Relaxed structures from a DFT study of an adlayer of acac on Al/Rh-terminated RhAl(110)

They can include metastable forms and reference structures, such as a clean host or a free molecule. Learned potentials proposed many of the starting structures, and made any amorphous part.

A slab (Al56C35H49O14Rh56), relaxed in rev-vdW-DF2 with the first 56 atoms held:
210
Lattice="14.6469 0 0 -4.8823 12.0831 0 0 0 27.5" pbc="T T F"
Al 3.662 0 6
Al 10.985 0 6
Rh 1.221 0.863 6
Rh 8.544 0.863 6
Al 6.103 1.726 6
Al 13.426 1.726 6
Rh 3.662 2.589 6
Rh 10.985 2.589 6
Al 1.221 3.452 6
Al 8.544 3.452 6
Rh -1.221 4.315 6
Rh 6.103 4.315 6
Al 3.662 5.178 6
Al 10.985 5.178 6
Rh 1.221 6.042 6
Rh 8.544 6.042 6
Al -1.221 6.905 6
Al 6.103 6.905 6
Rh 3.662 7.768 6
Rh 10.985 7.768 6
Al 1.221 8.631 6
Al 8.544 8.631 6
Rh -1.221 9.494 6
Rh 6.103 9.494 6
Al -3.662 10.357 6
Al 3.662 10.357 6
Rh 1.221 11.22 6
Rh 8.544 11.22 6
Al 0 0 8.114
Al 7.323 0 8.114
Rh 4.882 0.863 8.114
Rh 12.206 0.863 8.114
Al 2.441 1.726 8.114
Al 9.765 1.726 8.114
Rh 0 2.589 8.114
Rh 7.323 2.589 8.114
Al 4.882 3.452 8.114
Al 12.206 3.452 8.114
Rh 2.441 4.315 8.114
Rh 9.765 4.315 8.114
Al 0 5.178 8.114
Al 7.323 5.178 8.114
Rh -2.441 6.042 8.114
Rh 4.882 6.042 8.114
Al 2.441 6.905 8.114
Al 9.765 6.905 8.114
Rh 0 7.768 8.114
Rh 7.323 7.768 8.114
Al -2.441 8.631 8.114
Al 4.882 8.631 8.114
Rh 2.441 9.494 8.114
Rh 9.765 9.494 8.114
Al 0 10.357 8.114
Al 7.323 10.357 8.114
Rh -2.441 11.22 8.114
Rh 4.882 11.22 8.114
Al 3.688 -0.001 10.203
Rh 1.222 0.871 10.196
Rh 8.538 0.859 10.225
Al 6.126 1.719 10.233
Al 13.425 1.73 10.195
Rh 3.647 2.593 10.189
Rh 10.982 2.591 10.199
Al 8.534 3.437 10.194
Al 1.209 3.46 10.2
Rh -1.232 4.332 10.193
Rh 6.119 4.309 10.163
Al 3.655 5.182 10.198
Al 10.985 5.194 10.193
Rh 1.213 6.026 10.178
Rh 8.524 6.055 10.191
Al -1.239 6.895 10.245
Al 6.089 6.91 10.212
Rh 3.676 7.769 10.161
Rh 10.989 7.766 10.218
Al 1.199 8.614 10.202
Al 8.531 8.638 10.197
Rh 6.094 9.509 10.184
Al -3.652 10.362 10.217
Al 3.675 10.351 10.228
Rh 1.234 11.2 10.245
Rh 8.565 11.221 10.219
Al 6.099 12.072 10.198
Rh -1.227 9.496 10.251
Rh 9.734 4.334 12.108
Rh 12.217 0.847 12.158
Rh 4.936 0.888 12.21
Rh -0.04 2.642 12.156
Rh 2.38 4.366 12.222
Rh 12.212 5.948 12.242
Rh 4.874 6.017 12.193
Rh -0.049 7.701 12.221
Rh 7.237 7.797 12.189
Rh 2.538 9.327 12.167
Rh 9.829 9.434 12.184
Rh 4.817 11.284 12.231
Rh -2.509 11.381 12.186
Rh 7.298 2.722 12.263
Al 4.916 3.486 12.252
Al 2.438 6.853 12.294
Al 7.314 10.328 12.322
Al 9.792 1.682 12.38
Al 2.487 1.786 12.42
Al 9.689 6.941 12.365
Al -0.005 10.341 12.394
Al 12.184 3.404 12.509
Al 0.001 0.057 12.621
Al 7.304 5.265 12.618
Al -0.036 5.155 12.776
Al -2.474 8.627 12.808
Al 2.447 12.07 12.782
Al 4.779 8.438 13.072
O 1.261 10.112 13.811
O -1.332 10.4 13.83
O 8.905 2.391 13.92
O 8.401 10.581 13.892
O 10.318 6.172 13.962
O 2.268 2.838 14.07
O 5.267 10.029 14.07
O 11.639 2.856 14.241
H -0.093 7.985 14.414
H 4.933 0.389 14.475
O 0.266 0.56 14.451
O 7.476 5.649 14.464
O 0.037 4.895 14.665
O -2.895 8.486 14.745
O 7.592 0.008 14.764
H 4.751 2.667 14.772
O 4.21 7.747 14.818
H 7.385 8.438 14.862
C 2.775 3.527 15.048
C 1.272 9.549 15.002
C -1.317 10.913 15.049
H 6.745 11.934 15.018
H 6.981 3.571 15.141
H 12.304 4.917 15.071
H 1.472 7.419 15.07
C 8.641 10.159 15.111
H 3.384 0.936 15.156
C 8.876 2.645 15.197
H 4.72 4.396 15.182
C 10.387 5.828 15.21
H 9.092 8.114 15.169
C 0.695 8.194 15.185
C 4.167 0.171 15.259
H 9.957 0.28 15.323
C 5.416 10.301 15.338
C 4.24 3.421 15.381
C 11.354 2.687 15.486
C 8.257 8.77 15.455
H -2.328 6.548 15.637
C 5.872 11.675 15.639
C 0.15 0.126 15.655
H 6.947 1.907 15.66
C 11.76 5.609 15.728
C 7.92 5.762 15.669
C 7.513 2.841 15.765
C 0.723 4.859 15.758
C 2.005 4.33 15.908
C -2.683 9.051 15.883
C 2.506 11.482 15.884
C 10.039 2.686 15.972
C 9.268 5.734 16.041
C 4.413 8.172 16.018
C 1.851 10.249 16.042
C 9.29 10.998 16.009
H 13.389 2.995 16.056
C -1.924 10.216 16.076
H 0.254 8.105 16.189
H 4.613 0.257 16.263
C 5.088 9.364 16.32
H 12.751 1.385 16.424
C 12.503 2.46 16.42
H 0.822 2.006 16.457
H 4.378 3.182 16.45
H 8.072 8.653 16.532
H 6.068 5.221 16.628
C 0.82 0.943 16.728
C 6.889 5.941 16.747
H 6.453 6.948 16.651
H 6.094 11.823 16.704
H 1.873 0.628 16.818
H 7.53 3.164 16.814
H 2.506 4.588 16.843
H 11.771 5.251 16.764
H -0.55 6.294 16.764
H 10.431 7.893 16.891
H 8.704 0.727 17.002
C 0.079 5.43 17.002
H 3.996 6.284 16.95
H 1.813 9.818 17.043
H 9.376 10.666 17.045
H 9.912 2.739 17.055
H 9.473 5.621 17.107
C 3.811 7.352 17.127
H 2.718 7.491 17.123
C -3.294 8.437 17.123
H -1.86 10.626 17.085
C 7.865 0.046 17.168
H 5.236 9.638 17.366
H 12.266 2.754 17.453
H -0.573 4.67 17.463
H 7.043 0.629 17.62
H -2.59 7.719 17.576
H 0.343 0.8 17.708
H 0.834 5.715 17.747
H 7.32 5.846 17.753
H -3.499 9.21 17.876
H 3.275 11.359 17.895
H 4.198 7.642 18.113

A slab (Al56C35H49O14Rh56), relaxed in rev-vdW-DF2 with the first 56 atoms held:
210
Lattice="14.6469 0 0 -4.8823 12.0831 0 0 0 27.5" pbc="T T F"
Al 3.662 0 6
Al 10.985 0 6
Rh 1.221 0.863 6
Rh 8.544 0.863 6
Al 6.103 1.726 6
Al 13.426 1.726 6
Rh 3.662 2.589 6
Rh 10.985 2.589 6
Al 1.221 3.452 6
Al 8.544 3.452 6
Rh -1.221 4.315 6
Rh 6.103 4.315 6
Al 3.662 5.178 6
Al 10.985 5.178 6
Rh 1.221 6.042 6
Rh 8.544 6.042 6
Al -1.221 6.905 6
Al 6.103 6.905 6
Rh 3.662 7.768 6
Rh 10.985 7.768 6
Al 1.221 8.631 6
Al 8.544 8.631 6
Rh -1.221 9.494 6
Rh 6.103 9.494 6
Al -3.662 10.357 6
Al 3.662 10.357 6
Rh 1.221 11.22 6
Rh 8.544 11.22 6
Al 0 0 8.114
Al 7.323 0 8.114
Rh 4.882 0.863 8.114
Rh 12.206 0.863 8.114
Al 2.441 1.726 8.114
Al 9.765 1.726 8.114
Rh 0 2.589 8.114
Rh 7.323 2.589 8.114
Al 4.882 3.452 8.114
Al 12.206 3.452 8.114
Rh 2.441 4.315 8.114
Rh 9.765 4.315 8.114
Al 0 5.178 8.114
Al 7.323 5.178 8.114
Rh -2.441 6.042 8.114
Rh 4.882 6.042 8.114
Al 2.441 6.905 8.114
Al 9.765 6.905 8.114
Rh 0 7.768 8.114
Rh 7.323 7.768 8.114
Al -2.441 8.631 8.114
Al 4.882 8.631 8.114
Rh 2.441 9.494 8.114
Rh 9.765 9.494 8.114
Al 0 10.357 8.114
Al 7.323 10.357 8.114
Rh -2.441 11.22 8.114
Rh 4.882 11.22 8.114
Al 3.653 -0.001 10.198
Rh 8.546 0.843 10.193
Rh 1.213 0.868 10.228
Al 6.103 1.73 10.22
Al 13.436 1.727 10.209
Rh 3.651 2.582 10.233
Rh 10.988 2.584 10.168
Al 1.213 3.45 10.225
Al 8.528 3.455 10.193
Rh -1.224 4.32 10.215
Rh 6.094 4.314 10.205
Al 3.664 5.169 10.195
Al 10.985 5.177 10.192
Rh 1.211 6.039 10.171
Rh 8.531 6.036 10.166
Al -1.219 6.903 10.22
Al 6.111 6.903 10.213
Rh 3.677 7.782 10.179
Rh 11.001 7.77 10.177
Al 1.226 8.638 10.187
Al 8.54 8.633 10.191
Rh -1.214 9.477 10.219
Al -3.653 10.36 10.21
Al 3.685 10.372 10.243
Rh 1.233 11.232 10.19
Rh 8.549 11.23 10.208
Al 6.086 12.069 10.234
Rh 6.094 9.499 10.254
Rh 4.874 0.846 12.202
Rh 12.2 0.876 12.204
Rh -0.012 2.62 12.211
Rh 7.341 2.626 12.183
Rh 9.726 4.318 12.168
Rh 2.41 4.356 12.193
Rh 4.888 6.07 12.165
Rh 12.169 6.101 12.179
Rh 0.085 7.676 12.183
Rh 7.411 7.657 12.194
Rh 2.446 9.504 12.176
Rh 9.791 9.454 12.164
Rh -2.439 11.209 12.176
Al 9.75 1.75 12.321
Al 12.16 3.444 12.342
Al 2.465 6.904 12.274
Al 9.772 6.868 12.3
Al 0.023 10.345 12.307
Rh 4.857 11.26 12.325
Al 4.884 3.448 12.435
Al 7.342 10.387 12.351
Al 7.332 0.044 12.602
Al 2.407 1.751 12.62
Al 4.874 8.608 12.625
Al -4.852 12.067 12.557
Al -2.446 8.624 12.749
Al 0.016 5.19 12.754
Al 7.352 5.171 12.791
O 6.968 9.228 13.808
O -0.559 9.295 13.829
O 12.406 4.298 13.968
O 4.976 3.923 14.221
H 4.678 0.53 14.27
O 7.28 0.175 14.449
O -4.708 11.901 14.393
H 12.762 1.494 14.48
O 2.382 1.92 14.496
H -0.338 2.431 14.453
O 4.479 8.332 14.47
O 5.159 11.194 14.535
H -1.641 11.522 14.546
O 0.114 5.482 14.63
O -2.881 8.163 14.555
O 7.487 5.2 14.675
H 2.897 5.729 14.788
H 1.933 8.893 14.836
C 3.909 0.184 15.022
H 9.341 8.239 15.005
C 7.325 8.918 15.037
H 9.191 9.991 15.003
C 13.661 1.768 15.085
H 9.93 4.464 15.053
C -0.172 9.111 15.091
H 6.539 2.629 15.169
H 2.545 4.038 15.198
C 12.059 4.423 15.217
C 4.621 4.619 15.245
H 1.425 10.543 15.181
H 10.605 2.862 15.329
C -0.209 0.544 15.41
C 7.761 0.916 15.407
C 3.067 1.339 15.44
C 8.748 9.07 15.421
C 1.219 9.492 15.436
C 3.181 4.895 15.462
C 10.715 3.921 15.615
C 4.993 8.351 15.646
C 5.161 11.932 15.554
C -2.363 8.163 15.726
C 6.945 5.302 15.838
C -0.415 5.476 15.798
C 9.033 0.779 15.934
C 6.359 8.513 15.938
H -0.443 11.785 15.852
C 6.836 1.942 15.977
H 13.373 2.341 15.973
C -1.053 8.603 16.013
H 7.235 11.479 15.975
C -1.702 4.987 16.116
C 5.586 5.128 16.126
H 5.907 1.478 16.341
H 2.984 5.206 16.494
H 10.779 6.845 16.499
H 3.21 7.548 16.546
H 8.863 9.077 16.512
H 1.414 9.331 16.504
O -3.227 10.597 16.499
C 6.335 11.809 16.505
H 8.591 6.431 16.639
H 1.13 6.745 16.581
C 0.052 0.246 16.734
H 10.544 4.026 16.695
H 9.258 1.399 16.803
C 3.067 1.688 16.785
H 7.297 2.509 16.796
C 4.046 8.209 16.804
C 0.416 5.993 16.935
C 11.436 7.649 16.853
H 11.425 0.678 17.013
O 1.177 3.119 17
C 7.878 5.662 16.964
H 6.67 8.367 16.972
H -0.719 8.54 17.046
H 3.632 9.205 17.037
H 5.238 5.465 17.102
H 8.458 4.769 17.246
H -2.006 5.044 17.16
H 10.826 8.488 17.214
C -3.902 11.353 17.22
H 0.956 5.12 17.343
H 6.108 11.061 17.282
H 3.774 1.132 17.403
H -0.375 0.933 17.465
C 2.175 2.559 17.491
H -0.208 6.407 17.737
H -2.598 7.292 17.69
H 4.555 7.838 17.703
H 7.334 6.006 17.854
C -3.731 11.258 18.734
C 2.479 2.796 18.968
H -2.662 11.153 18.97
H 2.912 3.806 19.078
H 10.41 10.346 19.095
H 0.733 0.035 19.274
H 3.19 2.074 19.39
H 1.542 2.779 19.542

A slab (Al56C40H56O16Rh56), relaxed in rev-vdW-DF2 with the first 56 atoms held:
224
Lattice="14.6469 0 0 -4.8823 12.0831 0 0 0 27.5" pbc="T T F"
Al 3.662 0 6
Al 10.985 0 6
Rh 1.221 0.863 6
Rh 8.544 0.863 6
Al 6.103 1.726 6
Al 13.426 1.726 6
Rh 3.662 2.589 6
Rh 10.985 2.589 6
Al 1.221 3.452 6
Al 8.544 3.452 6
Rh -1.221 4.315 6
Rh 6.103 4.315 6
Al 3.662 5.178 6
Al 10.985 5.178 6
Rh 1.221 6.042 6
Rh 8.544 6.042 6
Al -1.221 6.905 6
Al 6.103 6.905 6
Rh 3.662 7.768 6
Rh 10.985 7.768 6
Al 1.221 8.631 6
Al 8.544 8.631 6
Rh -1.221 9.494 6
Rh 6.103 9.494 6
Al -3.662 10.357 6
Al 3.662 10.357 6
Rh 1.221 11.22 6
Rh 8.544 11.22 6
Al 0 0 8.114
Al 7.323 0 8.114
Rh 4.882 0.863 8.114
Rh 12.206 0.863 8.114
Al 2.441 1.726 8.114
Al 9.765 1.726 8.114
Rh 0 2.589 8.114
Rh 7.323 2.589 8.114
Al 4.882 3.452 8.114
Al 12.206 3.452 8.114
Rh 2.441 4.315 8.114
Rh 9.765 4.315 8.114
Al 0 5.178 8.114
Al 7.323 5.178 8.114
Rh -2.441 6.042 8.114
Rh 4.882 6.042 8.114
Al 2.441 6.905 8.114
Al 9.765 6.905 8.114
Rh 0 7.768 8.114
Rh 7.323 7.768 8.114
Al -2.441 8.631 8.114
Al 4.882 8.631 8.114
Rh 2.441 9.494 8.114
Rh 9.765 9.494 8.114
Al 0 10.357 8.114
Al 7.323 10.357 8.114
Rh -2.441 11.22 8.114
Rh 4.882 11.22 8.114
Rh 1.226 0.854 10.229
Rh 8.55 0.854 10.23
Al 6.114 1.73 10.202
Al 13.438 1.73 10.202
Rh 3.648 2.581 10.198
Rh 10.972 2.58 10.198
Al 1.209 3.446 10.217
Al 8.533 3.446 10.217
Rh -1.226 4.327 10.217
Rh 6.098 4.327 10.218
Al 3.656 5.175 10.184
Al 10.98 5.175 10.184
Rh 1.205 6.032 10.167
Rh 8.528 6.032 10.167
Al -1.222 6.905 10.209
Al 6.101 6.905 10.209
Rh 3.675 7.777 10.17
Rh 10.999 7.777 10.17
Al 1.224 8.636 10.186
Al 8.547 8.636 10.185
Rh -1.221 9.491 10.223
Rh 6.102 9.491 10.223
Al -3.648 10.365 10.233
Al 3.676 10.365 10.233
Rh 1.234 11.229 10.202
Rh 8.557 11.229 10.202
Al -1.233 12.078 10.213
Al 6.09 12.078 10.214
Rh 4.886 0.871 12.183
Rh 12.21 0.872 12.184
Rh 0.003 2.599 12.194
Rh 7.326 2.599 12.194
Rh 2.427 4.329 12.178
Rh 9.752 4.329 12.178
Rh 4.81 6.145 12.17
Rh 12.134 6.146 12.17
Rh 0.067 7.658 12.165
Rh 7.39 7.659 12.165
Rh 2.46 9.473 12.185
Rh 9.784 9.473 12.185
Rh -2.443 11.204 12.246
Rh 4.881 11.205 12.248
Al 4.858 3.474 12.307
Al 12.183 3.475 12.306
Al 2.44 6.896 12.272
Al 9.764 6.896 12.271
Al 0.029 10.349 12.311
Al 7.353 10.349 12.311
Al 2.41 1.73 12.606
Al 9.733 1.731 12.61
Al -4.874 12.075 12.67
Al 2.45 12.076 12.668
Al 0.009 5.167 12.8
Al 7.332 5.167 12.794
Al -2.449 8.627 12.783
Al 4.875 8.627 12.781
O 5.42 4.557 13.83
O 12.751 4.56 13.829
O -0.428 9.248 13.827
O 6.897 9.248 13.828
H 12.574 1.596 14.242
H 5.262 1.609 14.251
H -2.496 11.218 14.288
H 4.809 11.219 14.282
O 2.36 1.778 14.456
O 9.679 1.778 14.463
H -0.765 11.797 14.468
H 6.546 11.788 14.452
O 2.398 11.973 14.547
O 0.485 5.524 14.618
O 7.806 5.519 14.612
O -2.805 8.28 14.624
O 4.52 8.278 14.622
O 9.721 11.972 14.55
H -0.571 2.481 14.708
H 6.771 2.486 14.708
H 10.283 5.218 14.847
H 1.983 8.2 14.778
H 9.307 8.2 14.776
H 2.955 5.219 14.858
H 1.904 9.967 14.892
H 9.229 9.965 14.898
C 0.019 8.943 15.038
C 7.343 8.941 15.038
C -1.731 11.677 14.99
C 5.583 11.671 14.98
C 5.982 1.805 15.091
C 13.289 1.795 15.086
H 3.27 3.505 15.081
H 10.598 3.505 15.079
C 5.019 4.758 15.087
C 12.347 4.76 15.086
C 1.47 9.033 15.29
C 8.794 9.03 15.292
C 2.631 0.924 15.409
C 9.958 0.919 15.409
C 3.599 4.506 15.406
C 10.926 4.508 15.401
C 6.643 0.533 15.49
C 13.954 0.528 15.489
C -0.053 5.531 15.782
C 7.269 5.528 15.777
C -2.234 8.226 15.774
C 5.09 8.223 15.772
H -1.63 10.975 15.823
H 5.686 10.964 15.807
H 5.45 2.292 15.915
H 12.748 2.28 15.906
C -1.395 5.171 16.035
C 5.927 5.169 16.034
C -0.877 8.536 16.004
C 6.447 8.533 16.003
H 1.698 8.974 16.358
H 9.022 8.966 16.36
H 3.406 4.604 16.481
H 10.728 4.61 16.474
H 1.515 6.724 16.625
H 8.85 6.706 16.616
H 3.532 7.029 16.621
H 10.857 7.031 16.626
O 1.091 3.094 16.72
C 6.534 0.145 16.818
C 13.839 0.139 16.816
C 2.478 1.168 16.76
C 9.832 1.16 16.765
O 8.45 3.09 16.768
C 0.794 5.962 16.937
C 8.119 5.956 16.93
C -3.061 7.787 16.937
C 4.262 7.784 16.934
H -0.493 8.385 17.011
H 6.83 8.38 17.01
H -1.75 5.254 17.061
H 5.576 5.253 17.06
O -3.96 10.616 17.089
O 3.377 10.613 17.072
H 8.638 5.048 17.279
H 1.327 5.062 17.28
H 3.731 8.681 17.305
H 11.053 8.683 17.308
H 2.814 0.37 17.421
H 10.18 0.359 17.416
H 13.145 0.742 17.405
H 5.849 0.75 17.413
C 1.705 2.217 17.355
C 9.083 2.212 17.383
C 2.407 11.243 17.533
C 9.707 11.24 17.539
H 0.185 6.331 17.772
H 7.513 6.337 17.762
H -2.439 7.399 17.754
H 4.882 7.394 17.751
C 1.599 2.218 18.877
C 9.012 2.205 18.906
H 1.605 9.949 19.048
H 8.793 9.971 19.01
C 1.996 10.978 18.978
C 9.272 10.965 18.974
H 7.962 2.078 19.212
H 0.544 2.33 19.164
H 2.016 1.315 19.343
H 2.14 3.096 19.27
H 9.343 3.184 19.287
H 1.227 11.668 19.349
H 9.621 1.416 19.368
H 8.557 11.702 19.363
H 10.156 10.922 19.625
H 2.884 11.029 19.625

A slab (Al56C40H56O16Rh56), relaxed in rev-vdW-DF2 with the first 56 atoms held:
224
Lattice="14.6469 0 0 -4.8823 12.0831 0 0 0 27.5" pbc="T T F"
Al 3.662 0 6
Al 10.985 0 6
Rh 1.221 0.863 6
Rh 8.544 0.863 6
Al 6.103 1.726 6
Al 13.426 1.726 6
Rh 3.662 2.589 6
Rh 10.985 2.589 6
Al 1.221 3.452 6
Al 8.544 3.452 6
Rh -1.221 4.315 6
Rh 6.103 4.315 6
Al 3.662 5.178 6
Al 10.985 5.178 6
Rh 1.221 6.042 6
Rh 8.544 6.042 6
Al -1.221 6.905 6
Al 6.103 6.905 6
Rh 3.662 7.768 6
Rh 10.985 7.768 6
Al 1.221 8.631 6
Al 8.544 8.631 6
Rh -1.221 9.494 6
Rh 6.103 9.494 6
Al -3.662 10.357 6
Al 3.662 10.357 6
Rh 1.221 11.22 6
Rh 8.544 11.22 6
Al 0 0 8.114
Al 7.323 0 8.114
Rh 4.882 0.863 8.114
Rh 12.206 0.863 8.114
Al 2.441 1.726 8.114
Al 9.765 1.726 8.114
Rh 0 2.589 8.114
Rh 7.323 2.589 8.114
Al 4.882 3.452 8.114
Al 12.206 3.452 8.114
Rh 2.441 4.315 8.114
Rh 9.765 4.315 8.114
Al 0 5.178 8.114
Al 7.323 5.178 8.114
Rh -2.441 6.042 8.114
Rh 4.882 6.042 8.114
Al 2.441 6.905 8.114
Al 9.765 6.905 8.114
Rh 0 7.768 8.114
Rh 7.323 7.768 8.114
Al -2.441 8.631 8.114
Al 4.882 8.631 8.114
Rh 2.441 9.494 8.114
Rh 9.765 9.494 8.114
Al 0 10.357 8.114
Al 7.323 10.357 8.114
Rh -2.441 11.22 8.114
Rh 4.882 11.22 8.114
Rh 1.226 0.855 10.229
Rh 8.549 0.855 10.229
Al 6.114 1.73 10.202
Al 13.438 1.73 10.202
Rh 3.648 2.58 10.198
Rh 10.972 2.58 10.198
Al 1.209 3.446 10.217
Al 8.533 3.446 10.217
Rh -1.226 4.327 10.217
Rh 6.098 4.327 10.217
Al 3.656 5.175 10.184
Al 10.979 5.175 10.184
Rh 1.205 6.032 10.167
Rh 8.529 6.032 10.167
Al -1.222 6.906 10.208
Al 6.102 6.905 10.208
Rh 3.675 7.778 10.171
Rh 10.998 7.778 10.171
Al 1.224 8.636 10.186
Al 8.547 8.636 10.186
Rh -1.221 9.491 10.223
Rh 6.102 9.49 10.223
Al -3.649 10.365 10.233
Al 3.675 10.365 10.233
Rh 1.234 11.229 10.201
Rh 8.557 11.229 10.201
Al -1.234 12.078 10.213
Al 6.09 12.078 10.213
Rh 4.886 0.869 12.183
Rh 12.21 0.869 12.183
Rh 0.003 2.599 12.194
Rh 7.326 2.599 12.194
Rh 2.428 4.329 12.178
Rh 9.751 4.33 12.178
Rh 4.811 6.147 12.169
Rh 12.135 6.148 12.169
Rh 0.068 7.655 12.165
Rh 7.392 7.655 12.165
Rh 2.457 9.475 12.186
Rh 9.78 9.475 12.186
Rh -2.446 11.206 12.246
Rh 4.878 11.205 12.246
Al 4.86 3.475 12.306
Al 12.183 3.475 12.305
Al 2.441 6.897 12.273
Al 9.764 6.897 12.274
Al 0.027 10.347 12.31
Al 7.351 10.346 12.31
Al 2.41 1.729 12.606
Al 9.734 1.729 12.604
Al -4.875 12.076 12.675
Al 2.448 12.076 12.673
Al 0.009 5.166 12.799
Al 7.332 5.165 12.802
Al -2.448 8.63 12.79
Al 4.876 8.63 12.789
O 5.426 4.562 13.828
O 12.748 4.56 13.828
O -0.467 9.233 13.821
O 6.857 9.233 13.821
H 5.258 1.607 14.253
H 12.582 1.609 14.254
H -2.493 11.223 14.292
H 4.83 11.223 14.293
O 2.364 1.781 14.457
O 9.688 1.781 14.455
H -0.762 11.796 14.473
H 6.562 11.796 14.471
O 0.482 5.524 14.617
O 7.806 5.525 14.62
O -2.84 8.269 14.624
O 4.483 8.268 14.623
O 2.403 11.984 14.554
O 9.725 11.983 14.555
H -0.562 2.494 14.712
H 6.758 2.494 14.716
H 1.965 8.253 14.774
H 9.289 8.254 14.775
H 2.956 5.226 14.855
H 10.279 5.231 14.86
H 1.84 10.011 14.916
H 9.163 10.012 14.92
C -0.021 8.941 15.038
C 7.302 8.94 15.039
C -1.728 11.68 14.995
C 5.596 11.681 14.994
C 5.974 1.807 15.095
C 13.3 1.81 15.094
H 3.271 3.51 15.064
H 10.59 3.513 15.062
C 5.02 4.762 15.084
C 12.343 4.762 15.084
C 1.426 9.062 15.298
C 8.749 9.062 15.3
C 2.638 0.929 15.411
C 9.963 0.93 15.41
C 3.599 4.508 15.397
C 10.922 4.509 15.398
C 6.644 0.541 15.496
C 13.967 0.543 15.496
C -0.058 5.534 15.78
C 7.266 5.534 15.782
C -2.27 8.213 15.774
C 5.052 8.213 15.773
H -1.63 10.98 15.83
H 5.695 10.981 15.829
H 5.434 2.289 15.918
H 12.763 2.295 15.917
C -1.4 5.174 16.033
C 5.923 5.175 16.034
C -0.913 8.527 16.003
C 6.409 8.526 16.003
H 1.65 8.992 16.366
H 8.972 8.991 16.369
H 3.404 4.596 16.472
H 10.729 4.595 16.474
H 1.488 6.753 16.621
H 8.811 6.753 16.624
H 3.498 7.015 16.621
H 10.825 7.014 16.624
O 1.109 3.107 16.725
O 8.431 3.107 16.717
C 6.542 0.156 16.825
C 13.864 0.16 16.826
C 2.49 1.178 16.763
C 9.815 1.181 16.761
C 0.787 5.973 16.933
C 8.111 5.973 16.935
C -3.097 7.772 16.936
C 4.225 7.771 16.934
H -0.53 8.381 17.011
H 6.792 8.379 17.011
H -1.755 5.258 17.058
H 5.568 5.258 17.059
O -3.952 10.613 17.076
O 3.375 10.613 17.074
H 1.343 5.083 17.267
H 8.668 5.083 17.267
H 3.693 8.668 17.304
H 11.016 8.668 17.305
H 2.828 0.381 17.424
H 10.155 0.385 17.424
H 5.858 0.762 17.422
H 13.184 0.769 17.423
C 1.724 2.231 17.359
C 9.047 2.234 17.354
C 2.411 11.249 17.538
C 9.733 11.253 17.54
H 0.177 6.325 17.775
H 7.501 6.322 17.778
H -2.475 7.387 17.754
H 4.846 7.384 17.752
C 1.629 2.239 18.881
C 8.949 2.244 18.876
H 1.394 10.045 18.995
H 8.663 10.091 18.994
C 1.986 10.977 18.977
C 9.308 10.987 18.98
H 7.891 2.333 19.166
H 0.575 2.352 19.174
H 2.048 1.338 19.349
H 9.388 1.356 19.348
H 2.171 3.118 19.268
H 9.467 3.138 19.261
H 1.367 11.776 19.406
H 8.739 11.814 19.424
H 2.875 10.813 19.6
H 10.193 10.766 19.592
